Relaxed structures from a DFT study of an O vacancy holding one H in amorphous InGaZnO4 of low density (5.24 g/cm³)

They can include metastable forms and reference structures, such as a clean host or a free molecule. Learned potentials proposed many of the starting structures, and made any amorphous part.

A periodic cell (24 Ga, 1 H, 24 In, 95 O and 24 Zn atoms, net moment 1 μB), relaxed in r2SCAN:
168
Lattice="13.4954 0 0 0 13.4954 0 0 0 13.4954" pbc="T T T"
Zn 11.635 1.665 0.162
Ga 6.043 7.709 0.175
O 2.029 12.726 0.233
O 9.686 1.503 0.275
In 8.861 13.078 0.31
O 4.596 0.994 0.383
O 12.816 10.442 0.498
O 12.973 0.208 0.629
O 4.745 10.911 0.59
Zn 2.81 3.692 0.757
Ga 0.809 5.916 0.786
O 5.91 5.97 0.8
O 2.613 6.369 0.809
O 2.003 9.656 0.851
Zn 8.507 2.802 0.983
Zn 9.016 8.22 0.994
Ga 11.078 10.55 1.003
In 5.722 12.688 1.013
O 0.813 4.123 1.173
O 10.535 12.274 1.217
Zn 1.173 0.748 1.337
Zn 2.835 11.306 1.3
O 4.767 8.149 1.523
Zn 0.302 9.133 1.531
O 13.362 7.102 1.803
O 7.614 12.179 1.775
O 11.952 2.073 2.153
In 4.228 6.07 2.2
O 10.19 7.332 2.233
In 4.355 1.827 2.375
O 3.788 3.959 2.353
Zn 4.895 9.817 2.411
In 11.774 13.431 2.448
Zn 13.354 3.366 2.626
O 2.305 1.368 2.712
Zn 11.657 6.249 2.665
O 8.508 9.378 2.654
O 8.88 3.215 2.824
O 11.306 10.023 2.821
O 5.074 13.39 2.895
O 11.67 4.406 3.171
O 3.389 10.828 3.232
Ga 7.877 11.005 3.151
O 5.9 2.694 3.434
Ga 10.623 2.706 3.39
Ga 10.067 8.765 3.384
O 13.205 12.421 3.435
O 10.194 0.793 3.546
O 0.484 9.433 3.521
Zn 0.581 7.437 3.829
O 6.175 10.451 3.803
Ga 12.736 10.737 3.866
Ga 7.589 2.857 4.09
O 4.872 6 4.14
O 2.43 7.581 4.1
Zn 2.323 9.601 4.402
In 4.497 12.165 4.43
O 0.452 3.218 4.506
O 12.523 6.561 4.543
O 8.864 11.753 4.53
In 1.837 1.669 4.688
Ga 9.054 0.069 4.761
In 4.968 4.053 4.805
In 12.407 4.447 5.232
O 10.12 8.443 5.158
O 8.054 1.51 5.267
O 10.893 2.986 5.276
O 7.019 3.985 5.479
O 3.082 13.421 5.482
O 3.483 2.707 5.56
In 3.719 6.942 5.605
Ga 6.047 9.817 5.621
O 12.122 10.685 5.598
O 4.464 8.921 5.73
Zn 10.482 11.553 5.92
O 2.012 10.421 6.202
O 5.609 11.567 6.161
In 11.667 7.448 6.254
O 10.005 13.401 6.411
Zn 4.24 1.114 6.513
O 7.285 8.771 6.528
Zn 10.215 1.869 6.576
Ga 9.078 8.97 6.601
O 4.225 5.011 6.695
Zn 2.286 12.366 6.921
O 12.036 5.473 7.05
O 13.36 8.338 6.973
In 7.356 2.783 7.131
In 0.039 10.454 7.149
O 9.545 10.588 7.329
O 5.866 1.389 7.432
Zn 2.968 3.503 7.404
O 2.768 7.468 7.367
In 3.474 9.531 7.626
O 10.117 7.854 7.655
O 0.62 12.375 7.842
H 1.44 3.416 7.94
O 9.011 1.943 8.096
Ga 1.138 7.701 8.099
Zn 8.985 13.286 8.118
O 3.214 1.32 8.225
Ga 5.12 5.093 8.319
O 3.539 11.669 8.28
In 5.792 11.717 8.298
Zn 6.58 8.142 8.421
O 6.864 4.416 8.476
O 5.415 9.668 8.495
Ga 12.32 5.488 8.844
O 12.269 10.534 8.844
Ga 10.458 10.651 8.949
O 5.327 6.774 8.954
O 1.703 9.258 9.002
O 7.556 12.457 8.997
O 4.224 3.698 9.192
O 0.437 6.35 9.167
O 10.433 12.486 9.262
In 5.098 1.509 9.372
In 1.61 1.755 9.42
Ga 9.761 7.673 9.443
O 13.151 1.153 9.497
O 8.022 7.079 9.519
In 13.134 12.37 9.669
O 11.943 3.916 9.755
O 11.061 6.445 9.918
Ga 7.467 5.353 10
Zn 8.679 2.303 10.082
O 9.682 9.412 10.145
Ga 3.379 12.212 10.053
O 5.098 12.926 10.095
O 6.938 1.62 10.5
Ga 12.037 2.191 10.497
O 2.176 0.006 10.647
Zn 10.434 4.765 10.599
O 10.342 1.478 10.723
O 8.726 4.189 10.69
O 3.293 5.723 10.806
Zn 4.844 6.87 10.816
Ga 1.79 9.765 10.79
O 1.694 3.336 10.898
Zn 7.091 12.626 10.929
Ga 3.548 3.866 11.01
In 1.391 6.315 10.998
Ga 10.441 13.126 10.986
O 3.417 10.668 11.095
O 0.645 11.121 11.111
O 4.215 1.971 11.249
O 6.229 5.497 11.375
O 6.77 10.741 11.487
O 12.168 12.863 11.499
O 1.755 8.201 11.764
In 8.594 9.976 11.945
O 9.146 12.198 11.882
Zn 5.055 10.277 12.093
O 12.496 2.675 12.246
O 4.844 8.196 12.272
In 6.041 1.756 12.394
In 2.965 0.715 12.475
Ga 0.646 3.432 12.537
O 0.407 5.36 12.507
O 4.169 4.032 12.818
In 0.072 12.036 12.908
O 6.928 13.427 12.897
Ga 5.893 4.697 13.006
O 7.657 8.29 13.18
O 1.791 2.17 13.39
O 9.978 9.588 13.434
O 6.96 3.262 13.483
In 3.071 8.231 13.456

A periodic cell (24 Ga, 1 H, 24 In, 95 O and 24 Zn atoms, net moment 1 μB), relaxed in HSE06:
168
Lattice="13.4954 0 0 0 13.4954 0 0 0 13.4954" pbc="T T T"
Zn 11.637 1.689 0.163
Ga 6.053 7.693 0.168
O 2.024 12.722 0.241
O 9.683 1.497 0.281
In 8.859 13.079 0.305
O 4.583 0.984 0.405
O 12.809 10.451 0.485
O 12.971 0.223 0.623
O 4.762 10.917 0.603
Zn 2.822 3.652 0.72
Ga 0.821 5.912 0.764
O 5.934 5.951 0.781
O 2.623 6.361 0.831
O 2.026 9.631 0.862
Zn 8.507 2.806 0.975
Zn 9.012 8.242 0.989
Ga 11.076 10.564 1
In 5.728 12.691 1.026
O 0.792 4.114 1.111
O 10.531 12.284 1.213
Zn 2.847 11.29 1.295
Zn 1.184 0.732 1.364
O 4.789 8.115 1.526
Zn 0.304 9.145 1.516
O 13.366 7.087 1.782
O 7.618 12.185 1.776
O 11.948 2.092 2.156
In 4.269 6.003 2.165
O 10.17 7.337 2.229
O 3.825 3.921 2.279
In 4.312 1.788 2.429
Zn 4.895 9.79 2.413
In 11.758 13.457 2.432
Zn 13.337 3.415 2.614
Zn 11.643 6.259 2.64
O 8.509 9.39 2.659
O 2.274 1.389 2.766
O 8.85 3.204 2.825
O 11.291 10.018 2.808
O 5.075 13.363 2.896
O 11.618 4.423 3.154
O 3.407 10.807 3.244
Ga 7.876 11.013 3.152
Ga 10.61 2.725 3.389
Ga 10.059 8.761 3.383
O 13.174 12.414 3.376
O 10.2 0.812 3.548
O 5.851 2.665 3.487
O 0.46 9.445 3.503
Zn 0.555 7.446 3.814
O 6.186 10.426 3.804
Ga 12.715 10.747 3.845
Ga 7.556 2.855 4.088
O 4.788 5.951 4.131
O 2.381 7.607 4.161
Zn 2.294 9.611 4.406
In 4.533 12.13 4.436
O 0.501 3.43 4.456
O 12.488 6.583 4.535
O 8.861 11.78 4.517
Ga 9.056 0.091 4.755
In 1.71 1.696 4.75
In 4.947 4.037 4.851
In 12.392 4.481 5.207
O 10.133 8.454 5.158
O 8.048 1.52 5.259
O 10.909 2.997 5.272
O 7.008 3.989 5.476
O 3.209 13.341 5.513
O 3.453 2.708 5.566
In 3.688 6.935 5.604
Ga 6.054 9.781 5.622
O 12.129 10.738 5.584
O 4.482 8.882 5.755
Zn 10.463 11.562 5.916
O 1.997 10.398 6.224
O 5.657 11.526 6.156
In 11.67 7.45 6.258
O 9.996 13.416 6.403
Zn 4.231 1.125 6.514
O 7.301 8.745 6.522
Zn 10.234 1.875 6.577
Ga 9.087 8.952 6.6
O 4.22 5.018 6.712
Zn 2.305 12.355 6.91
O 12.051 5.485 7.042
O 13.324 8.368 7.011
In 7.361 2.807 7.129
In 0.022 10.482 7.134
O 9.564 10.563 7.323
O 5.853 1.465 7.442
Zn 2.963 3.482 7.406
O 2.741 7.471 7.359
O 10.118 7.834 7.648
In 3.469 9.514 7.63
O 0.651 12.358 7.866
H 1.435 3.404 8.006
O 9.005 1.966 8.084
Ga 1.124 7.723 8.104
Zn 8.965 13.304 8.109
O 3.228 1.33 8.255
Ga 5.12 5.086 8.328
O 3.553 11.644 8.287
In 5.785 11.684 8.282
Zn 6.575 8.123 8.403
O 6.87 4.428 8.473
O 5.409 9.65 8.487
Ga 12.326 5.489 8.836
O 12.268 10.573 8.838
Ga 10.459 10.66 8.947
O 5.337 6.76 8.964
O 1.735 9.231 9.041
O 7.528 12.456 8.96
O 4.241 3.698 9.217
O 0.431 6.366 9.172
O 10.383 12.482 9.262
In 5.108 1.503 9.381
In 1.62 1.75 9.429
Ga 9.773 7.673 9.439
O 13.172 1.145 9.522
O 8.039 7.08 9.513
O 11.939 3.916 9.736
In 13.175 12.356 9.683
O 11.071 6.45 9.914
Ga 7.477 5.363 9.99
Ga 3.397 12.209 10.049
Zn 8.678 2.313 10.087
O 9.697 9.411 10.143
O 5.108 12.92 10.077
O 6.942 1.604 10.518
Ga 12.045 2.196 10.488
Zn 10.454 4.777 10.614
O 2.203 0.001 10.657
O 10.355 1.476 10.712
O 8.742 4.204 10.673
O 3.275 5.724 10.804
Zn 4.839 6.852 10.822
Ga 1.811 9.769 10.816
O 1.705 3.311 10.916
Zn 7.083 12.62 10.904
Ga 3.542 3.864 11.003
In 1.394 6.349 10.987
Ga 10.447 13.126 10.974
O 3.431 10.678 11.107
O 0.662 11.122 11.136
O 4.227 1.947 11.263
O 6.256 5.513 11.376
O 6.789 10.738 11.49
O 12.168 12.835 11.48
O 1.77 8.205 11.79
In 8.608 9.985 11.935
O 9.151 12.213 11.886
Zn 5.072 10.269 12.099
O 12.491 2.698 12.236
O 4.841 8.187 12.287
In 6.03 1.734 12.403
In 2.962 0.711 12.485
Ga 0.642 3.439 12.546
O 0.425 5.38 12.483
O 4.187 4.039 12.784
In 0.062 12.051 12.915
O 6.921 13.425 12.918
Ga 5.911 4.683 12.982
O 7.656 8.294 13.175
O 1.787 2.154 13.384
O 9.971 9.609 13.428
O 6.965 3.245 13.454
In 3.085 8.207 13.478

A periodic cell (24 Ga, 1 H, 24 In, 95 O and 24 Zn atoms, charge -1), relaxed in r2SCAN:
168
Lattice="13.4954 0 0 0 13.4954 0 0 0 13.4954" pbc="T T T"
O 9.987 9.672 0.036
Zn 11.672 1.649 0.203
Ga 6.099 7.736 0.162
O 2.012 12.689 0.279
O 4.48 1.001 0.433
O 9.742 1.505 0.364
In 8.863 13.12 0.375
O 4.762 10.928 0.623
O 12.976 0.184 0.704
Zn 2.96 3.523 0.665
O 5.963 5.981 0.727
O 12.82 10.438 0.716
O 2.65 6.362 0.793
Ga 0.832 5.955 0.865
O 2.041 9.596 0.87
Zn 8.56 2.851 0.99
In 5.697 12.743 1.032
Zn 9.061 8.265 1.056
O 0.876 4.117 1.152
Ga 11.068 10.566 1.167
Zn 2.846 11.267 1.31
O 10.519 12.292 1.323
Zn 1.194 0.746 1.362
O 4.81 8.135 1.509
Zn 0.365 9.096 1.631
O 7.592 12.122 1.762
O 13.423 7.101 1.963
In 4.284 6.023 2.124
O 12.012 2.071 2.225
O 3.752 3.978 2.299
O 10.21 7.364 2.308
Zn 4.906 9.8 2.409
In 11.777 13.45 2.523
In 4.336 1.833 2.627
Zn 13.411 3.386 2.618
Zn 11.672 6.277 2.715
O 2.224 1.35 2.803
O 8.961 3.256 2.821
O 8.51 9.35 2.768
O 6.085 2.941 3.045
O 11.253 10.05 2.986
O 5.148 13.403 2.952
O 11.722 4.428 3.153
Ga 7.891 11.006 3.178
O 3.413 10.8 3.267
Ga 10.657 2.722 3.415
Ga 10.058 8.732 3.533
O 13.187 12.447 3.545
O 10.179 0.824 3.589
O 0.474 9.46 3.609
O 6.174 10.434 3.83
Ga 7.614 2.821 3.998
Zn 0.519 7.461 3.988
Ga 12.726 10.759 3.96
O 4.846 6.058 4.118
O 2.365 7.612 4.225
Zn 2.314 9.617 4.449
In 4.599 12.113 4.447
O 0.538 3.377 4.482
O 8.853 11.78 4.555
In 5.085 4.106 4.671
O 12.453 6.58 4.653
Ga 9.03 0.113 4.802
In 1.889 1.836 4.773
O 3.952 2.386 4.799
O 7.785 1.388 5.166
In 12.386 4.436 5.216
O 10.827 3.021 5.289
O 10.16 8.37 5.3
O 7.054 3.932 5.431
O 3.209 13.295 5.495
In 3.668 6.898 5.648
Ga 6.084 9.761 5.646
O 12.134 10.757 5.699
O 4.499 8.861 5.804
Zn 10.426 11.538 5.93
O 5.677 11.501 6.208
O 1.98 10.393 6.28
Zn 4.166 1.224 6.372
O 9.995 13.405 6.409
In 11.687 7.327 6.482
O 4.06 4.825 6.629
O 7.339 8.753 6.557
Zn 10.747 1.735 6.721
Ga 9.139 8.916 6.748
O 2.075 1.863 6.907
Zn 2.357 12.294 6.876
In 7.404 2.687 7.051
O 12.248 5.336 7.108
O 13.337 8.359 7.109
In 0.024 10.483 7.241
In 13.39 1.105 7.441
O 2.732 7.45 7.419
O 9.615 10.562 7.401
O 5.629 1.552 7.481
Zn 2.709 3.538 7.61
In 3.488 9.484 7.673
O 10.16 7.814 7.84
O 0.656 12.571 7.791
O 9.061 1.927 8.034
H 1.068 4.041 8.019
Zn 8.984 13.365 8.131
Ga 1.126 7.718 8.23
Ga 5.034 4.969 8.255
O 3.568 11.647 8.296
In 5.82 11.659 8.342
O 6.758 4.283 8.446
Zn 6.559 8.078 8.376
Ga 13.234 4.809 8.566
O 5.418 9.623 8.567
O 5.264 6.682 8.808
O 12.366 10.769 8.948
O 1.705 9.318 9.04
Ga 10.532 10.748 9.021
O 7.457 12.667 8.989
O 4.016 3.594 9.119
O 0.496 6.351 9.291
O 10.321 12.549 9.311
O 7.963 7.116 9.408
O 13.181 1.086 9.544
In 5.278 1.493 9.487
O 12.142 3.897 9.723
Ga 9.71 7.757 9.663
Ga 7.572 5.329 9.834
In 0.012 12.457 9.91
Zn 8.775 2.355 10.056
Ga 3.415 12.111 10.098
O 5.077 12.936 10.113
O 9.619 9.575 10.177
O 8.989 4.262 10.252
Zn 10.707 5.036 10.34
Ga 12.152 2.205 10.549
O 6.996 1.693 10.642
O 10.835 6.821 10.648
Zn 4.97 6.861 10.736
O 2.097 13.233 10.656
O 10.422 1.525 10.762
O 3.464 5.712 10.881
Ga 1.82 9.676 10.872
Ga 3.509 3.824 11.028
Zn 7.164 12.736 10.99
Ga 10.521 13.178 11.014
In 1.464 6.095 11.129
O 3.476 10.559 11.114
O 4.124 1.905 11.181
O 1.643 3.836 11.177
O 6.406 5.532 11.279
O 0.617 10.944 11.3
O 6.809 10.854 11.541
O 12.218 12.826 11.583
O 1.855 8.077 11.746
O 9.165 12.309 11.93
In 8.642 10.084 12.016
Zn 5.124 10.269 12.122
O 4.93 8.195 12.241
O 12.534 2.675 12.316
In 2.851 0.649 12.389
In 5.913 1.857 12.53
Ga 0.59 3.569 12.711
O 0.208 5.546 12.669
O 4.43 3.86 12.76
Ga 6.075 4.745 12.9
O 6.916 0.049 12.98
In 0.047 11.968 13.043
O 7.702 8.383 13.238
O 7.152 3.325 13.348
O 1.796 2.139 13.372
In 3.129 8.203 13.417

A periodic cell (24 Ga, 1 H, 24 In, 95 O and 24 Zn atoms, charge -1), relaxed in HSE06:
168
Lattice="13.4954 0 0 0 13.4954 0 0 0 13.4954" pbc="T T T"
O 9.985 9.67 0.037
Zn 11.675 1.655 0.197
Ga 6.101 7.723 0.17
O 2.006 12.69 0.267
O 4.477 1.002 0.417
O 9.741 1.489 0.364
In 8.857 13.114 0.371
Zn 2.996 3.474 0.599
O 4.777 10.948 0.637
O 12.975 0.188 0.705
O 5.961 5.961 0.713
O 12.814 10.446 0.693
O 2.653 6.357 0.818
Ga 0.839 5.944 0.858
O 2.063 9.578 0.879
Zn 8.577 2.853 0.983
In 5.698 12.763 1.044
O 0.854 4.108 1.127
Zn 9.058 8.263 1.057
Ga 11.067 10.57 1.16
Zn 2.857 11.261 1.288
O 10.51 12.29 1.32
Zn 1.212 0.737 1.362
O 4.823 8.114 1.519
Zn 0.365 9.109 1.613
O 7.589 12.149 1.776
O 13.424 7.093 1.948
In 4.302 5.972 2.102
O 11.996 2.076 2.223
O 3.763 3.939 2.229
O 10.188 7.355 2.32
Zn 4.903 9.789 2.412
In 11.759 13.461 2.508
Zn 13.378 3.411 2.601
In 4.336 1.851 2.658
Zn 11.667 6.284 2.705
O 2.224 1.354 2.828
O 8.953 3.251 2.825
O 8.513 9.367 2.768
O 11.25 10.037 2.97
O 5.136 13.42 2.954
O 6.07 2.964 3.105
O 11.698 4.435 3.152
Ga 7.888 11.017 3.178
O 3.425 10.803 3.278
Ga 10.65 2.725 3.419
Ga 10.049 8.731 3.53
O 13.148 12.45 3.525
O 10.183 0.83 3.6
O 0.46 9.476 3.593
O 6.179 10.43 3.831
Ga 12.707 10.765 3.946
Ga 7.619 2.838 4.018
Zn 0.505 7.473 3.962
O 4.791 6.03 4.101
O 2.339 7.635 4.26
Zn 2.294 9.633 4.447
In 4.608 12.115 4.444
O 0.525 3.432 4.464
O 8.847 11.798 4.549
In 5.114 4.124 4.729
O 12.447 6.585 4.656
Ga 9.027 0.126 4.805
In 1.885 1.928 4.761
O 3.941 2.43 4.808
O 7.79 1.403 5.174
In 12.367 4.453 5.207
O 10.834 3.028 5.287
O 10.168 8.375 5.296
O 7.077 3.947 5.46
O 3.259 13.277 5.524
In 3.653 6.909 5.638
Ga 6.085 9.753 5.642
O 12.134 10.78 5.688
O 4.513 8.842 5.822
Zn 10.412 11.544 5.935
O 5.688 11.489 6.199
O 1.966 10.384 6.3
Zn 4.152 1.247 6.371
O 9.983 13.412 6.41
In 11.693 7.332 6.48
O 7.348 8.752 6.548
O 4.077 4.853 6.629
Zn 10.751 1.736 6.717
Ga 9.145 8.901 6.743
O 2.065 1.893 6.874
Zn 2.367 12.279 6.88
In 7.397 2.702 7.075
O 12.249 5.345 7.098
O 13.312 8.377 7.147
In 0.008 10.499 7.226
O 2.715 7.455 7.405
O 9.631 10.539 7.402
In 13.398 1.102 7.451
O 5.606 1.603 7.502
Zn 2.701 3.557 7.625
In 3.485 9.468 7.678
O 10.162 7.796 7.828
O 0.663 12.575 7.794
O 9.041 1.932 8.04
H 1.038 4.035 8.004
Zn 8.971 13.371 8.135
Ga 1.123 7.728 8.235
Ga 5.036 4.983 8.261
O 3.577 11.627 8.303
In 5.815 11.635 8.325
O 6.76 4.306 8.448
Zn 6.56 8.068 8.36
Ga 13.217 4.818 8.563
O 5.416 9.616 8.553
O 5.262 6.689 8.824
O 12.369 10.795 8.935
Ga 10.538 10.742 9.022
O 7.416 12.685 8.967
O 3.994 3.641 9.116
O 1.734 9.293 9.069
O 0.516 6.34 9.285
O 10.283 12.53 9.324
O 7.978 7.116 9.398
In 5.312 1.425 9.498
O 13.19 1.076 9.551
O 12.137 3.894 9.717
Ga 9.722 7.75 9.653
Ga 7.58 5.339 9.834
In 0.027 12.453 9.91
Zn 8.782 2.36 10.066
Ga 3.421 12.082 10.103
O 5.082 12.897 10.123
O 9.638 9.564 10.18
O 8.985 4.267 10.268
Zn 10.707 5.028 10.372
Ga 12.157 2.201 10.542
O 10.84 6.818 10.643
O 6.998 1.694 10.653
O 2.115 13.214 10.657
O 10.433 1.512 10.757
Zn 4.97 6.853 10.753
O 3.46 5.717 10.926
Ga 1.824 9.668 10.893
Ga 3.513 3.824 11.005
Zn 7.168 12.693 10.989
Ga 10.523 13.167 11.013
O 4.129 1.886 11.149
In 1.468 6.102 11.128
O 3.479 10.548 11.132
O 1.654 3.84 11.188
O 6.43 5.55 11.286
O 0.63 10.951 11.303
O 6.831 10.82 11.548
O 12.22 12.811 11.57
O 1.852 8.073 11.772
O 9.17 12.302 11.938
In 8.659 10.064 12.012
Zn 5.135 10.26 12.137
O 12.533 2.683 12.304
O 4.924 8.192 12.266
In 2.853 0.646 12.373
In 5.911 1.847 12.524
Ga 0.588 3.573 12.705
O 4.47 3.83 12.711
O 0.22 5.555 12.66
Ga 6.099 4.733 12.884
O 6.91 0.043 12.987
In 0.041 11.98 13.037
O 7.7 8.366 13.24
O 1.793 2.124 13.351
O 7.15 3.308 13.352
In 3.132 8.177 13.433

A periodic cell (24 Ga, 24 In, 96 O and 24 Zn atoms), relaxed in r2SCAN:
168
Lattice="13.4954 0 0 0 13.4954 0 0 0 13.4954" pbc="T T T"
O 9.951 9.669 0.027
Ga 6.05 7.783 0.123
O 2.028 12.721 0.115
Zn 11.669 1.648 0.252
O 4.496 1.014 0.43
O 9.736 1.518 0.406
In 8.867 13.127 0.396
O 12.809 10.432 0.627
O 4.726 10.953 0.566
O 12.997 0.166 0.676
O 5.934 6.041 0.734
Zn 2.955 3.6 0.754
O 2.62 6.396 0.772
O 1.987 9.634 0.784
Ga 0.811 5.958 0.882
Zn 8.556 2.883 1.019
Zn 9.06 8.24 1.049
In 5.71 12.728 0.999
Ga 11.067 10.559 1.126
O 0.911 4.128 1.202
Zn 2.828 11.288 1.208
Zn 1.22 0.734 1.314
O 10.531 12.288 1.315
O 4.746 8.186 1.452
Zn 0.337 9.106 1.599
O 7.597 12.07 1.728
O 13.4 7.105 1.966
In 4.243 6.136 2.137
O 12.08 2.036 2.24
O 10.239 7.323 2.295
O 3.795 4.051 2.403
Zn 4.891 9.832 2.356
In 11.82 13.414 2.511
In 4.368 1.782 2.568
Zn 0.036 3.29 2.677
O 2.254 1.343 2.758
O 9.036 3.273 2.85
Zn 11.675 6.214 2.767
O 8.529 9.311 2.772
O 6.151 2.865 2.937
O 5.188 13.368 2.929
O 11.278 10.034 2.951
O 11.839 4.366 3.22
O 3.385 10.805 3.199
Ga 7.897 10.967 3.151
Ga 10.731 2.696 3.426
Ga 10.095 8.703 3.509
O 13.243 12.414 3.512
O 10.229 0.801 3.589
O 0.481 9.436 3.582
O 6.168 10.417 3.793
Ga 12.742 10.741 3.947
Ga 7.635 2.83 3.969
Zn 0.524 7.449 3.972
O 4.9 6.102 4.108
O 2.391 7.578 4.157
Zn 2.33 9.595 4.382
In 4.594 12.073 4.391
In 5.037 4.096 4.486
O 8.861 11.76 4.526
O 0.612 3.159 4.572
O 12.504 6.519 4.682
Ga 9.05 0.076 4.761
In 2.007 1.646 4.804
O 4.041 2.301 4.76
O 7.931 1.458 5.187
O 10.985 2.94 5.319
In 12.538 4.373 5.27
O 10.187 8.334 5.281
O 6.977 3.926 5.362
O 3.171 13.261 5.403
In 3.689 6.908 5.619
Ga 6.074 9.765 5.62
O 4.458 8.908 5.749
O 12.153 10.773 5.688
Zn 10.439 11.533 5.927
O 1.938 10.39 6.223
O 5.686 11.523 6.164
Zn 4.319 1.12 6.324
O 9.973 13.407 6.422
In 11.667 7.244 6.498
O 7.312 8.726 6.515
Zn 10.239 1.87 6.617
O 4.045 4.834 6.604
Ga 9.117 8.88 6.691
Zn 2.289 12.274 6.801
O 2.519 1.705 7.032
In 7.302 2.751 7.033
O 12.252 5.263 7.134
O 13.332 8.284 7.071
In 0.037 10.397 7.218
O 9.525 10.558 7.335
O 2.741 7.462 7.381
O 5.727 1.437 7.494
Zn 2.718 3.655 7.526
In 3.465 9.502 7.631
O 10.131 7.816 7.83
O 0.723 12.643 7.932
O 8.936 1.933 8.054
O 0.92 3.404 8.137
Zn 8.961 13.325 8.134
Ga 5.009 4.997 8.24
Ga 1.125 7.645 8.191
O 3.555 11.679 8.202
In 5.812 11.69 8.308
O 6.739 4.321 8.42
Zn 6.529 8.099 8.354
O 5.391 9.647 8.52
In 1.211 1.257 8.614
Ga 13.192 4.656 8.613
O 5.228 6.708 8.795
O 12.231 10.624 8.827
O 1.631 9.32 8.954
Ga 10.386 10.71 8.97
O 7.516 12.539 9.023
O 4.067 3.607 9.154
O 0.552 6.226 9.217
O 10.392 12.536 9.303
O 7.914 7.13 9.399
In 5.246 1.582 9.481
O 12.936 1.045 9.591
Ga 9.654 7.771 9.652
O 12.014 3.914 9.819
Ga 7.521 5.354 9.843
In 13.037 12.353 9.752
Ga 3.346 12.237 9.965
O 5.053 12.991 10.023
Zn 8.704 2.396 10.092
O 9.512 9.585 10.162
O 2.2 0.157 10.332
O 8.934 4.293 10.269
Zn 10.637 5.103 10.405
O 6.979 1.664 10.642
Ga 12.013 2.243 10.628
Zn 4.935 6.893 10.717
O 10.784 6.886 10.678
O 10.31 1.519 10.813
Ga 1.767 9.759 10.77
O 3.421 5.76 10.906
O 3.389 10.713 11.03
Zn 7.112 12.751 10.989
Ga 10.393 13.176 11.038
Ga 3.521 3.885 11.065
In 1.417 6.107 11.113
O 0.661 11.154 11.126
O 4.189 1.984 11.237
O 1.65 3.807 11.183
O 6.339 5.534 11.277
O 6.739 10.88 11.549
O 1.797 8.15 11.646
O 12.067 12.741 11.6
O 9.076 12.29 11.94
In 8.561 10.078 12.035
Zn 5.025 10.329 12.046
O 4.881 8.25 12.194
In 2.87 0.742 12.339
O 12.531 2.664 12.363
In 5.954 1.885 12.556
Ga 0.605 3.561 12.724
O 0.211 5.525 12.68
O 4.38 3.933 12.832
Ga 6.044 4.784 12.932
O 6.93 0.078 12.996
In 0.025 11.983 12.963
O 7.676 8.391 13.238
O 7.166 3.381 13.347
In 3.063 8.22 13.341
O 1.816 2.171 13.4
